Relaxed crystal structures

LaB2C4 (Cmmm), relaxed in r2SCAN:
{"group": "Cmmm", "cell": {"a": 3.862, "b": 10.136, "c": 4.116}, "sites": [["La", "2a", 0, 0, 0], ["B", "4j", 0, 0.4172, 0.5], ["C", "8q", 0.1833, 0.1809, 0.5]]}

LaB2C6 (Pmmm), relaxed in r2SCAN:
{"group": "Pmmm", "cell": {"a": 3.974, "b": 6.285, "c": 4.086}, "sites": [["La", "1a", 0, 0, 0], ["B", "2p", 0.5, 0.1319, 0.5], ["C", "4z", 0.1819, 0.2921, 0.5], ["C", "2l", 0.3254, 0.5, 0.5]]}

LaB3C3 (Pmma), relaxed in r2SCAN:
{"group": "Pmma", "cell": {"a": 8.222, "b": 4.063, "c": 4.952}, "sites": [["La", "2c", 0, 0, 0.5], ["B", "4j", 0.0988, 0.5, 0.1286], ["C", "4j", 0.094, 0.5, 0.8165], ["C", "2f", 0.25, 0.5, 0.3193], ["B", "2f", 0.25, 0.5, 0.6407]]}

LaB2C4 (Pmma), relaxed in r2SCAN:
{"group": "Pmma", "cell": {"a": 7.242, "b": 4.1, "c": 5.417}, "sites": [["La", "2e", 0.25, 0, 0.8609], ["B", "4j", 0.0433, 0.5, 0.1445], ["C", "2f", 0.25, 0.5, 0.2286], ["C", "4j", 0.0666, 0.5, 0.6025], ["C", "2f", 0.25, 0.5, 0.5011]]}

LaYB4C4 (P4/m), relaxed in r2SCAN:
{"group": "P4/m", "cell": {"a": 5.369, "c": 3.798}, "sites": [["La", "1a", 0, 0, 0], ["Y", "1c", 0.5, 0.5, 0], ["B", "4k", 0.3647, 0.8602, 0.5], ["C", "4k", 0.1633, 0.6595, 0.5]]}

LaB2C4 (Pm), relaxed in r2SCAN:
{"group": "Pm", "cell": {"a": 3.915, "b": 4.144, "c": 5.337, "beta": 112.61}, "sites": [["La", "1a", 0, 0, 0], ["B", "1b", 0.5434, 0.5, 0.1494], ["B", "1b", 0.6085, 0.5, 0.6381], ["C", "1b", 0.3929, 0.5, 0.833], ["C", "1b", 0.3185, 0.5, 0.3389], ["C", "1b", -0.0362, 0.5, 0.3519], ["C", "1b", 0.0005, 0.5, 0.6432]]}

LaB2C4 (Cmcm), relaxed in r2SCAN:
{"group": "Cmcm", "cell": {"a": 7.934, "b": 4.559, "c": 9.403}, "sites": [["La", "4a", 0, 0, 0], ["C", "4c", 0, 0.2906, 0.25], ["C", "4c", 0, 0.6116, 0.25], ["C", "8g", 0.159, 0.1291, 0.25], ["B", "8g", 0.168, 0.786, 0.25]]}

LaB2C4 (C2/c), relaxed in r2SCAN:
{"group": "C2/c", "cell": {"a": 7.888, "b": 4.569, "c": 10.412, "beta": 115.69}, "sites": [["La", "4a", 0, 0, 0], ["C", "4e", 0, 0.8699, 0.25], ["C", "4e", 0, 0.1898, 0.25], ["C", "8f", 0.1638, 0.711, 0.256], ["B", "8f", 0.1651, 0.3723, 0.2486]]}

LaB2C4 (Cc), relaxed in PBEsol:
{"group": "Cc", "cell": {"a": 7.882, "b": 4.556, "c": 9.804, "beta": 109.83}, "sites": [["La", "4a", 0.975, 0.9185, 0], ["C", "4a", 0.0601, 0.9034, 0.266], ["C", "4a", 0.0546, 0.2236, 0.2541], ["C", "4a", 0.2147, 0.7443, 0.2533], ["C", "4a", 0.8937, 0.7453, 0.2506], ["B", "4a", 0.215, 0.4039, 0.2413], ["B", "4a", 0.883, 0.4063, 0.2421]]}
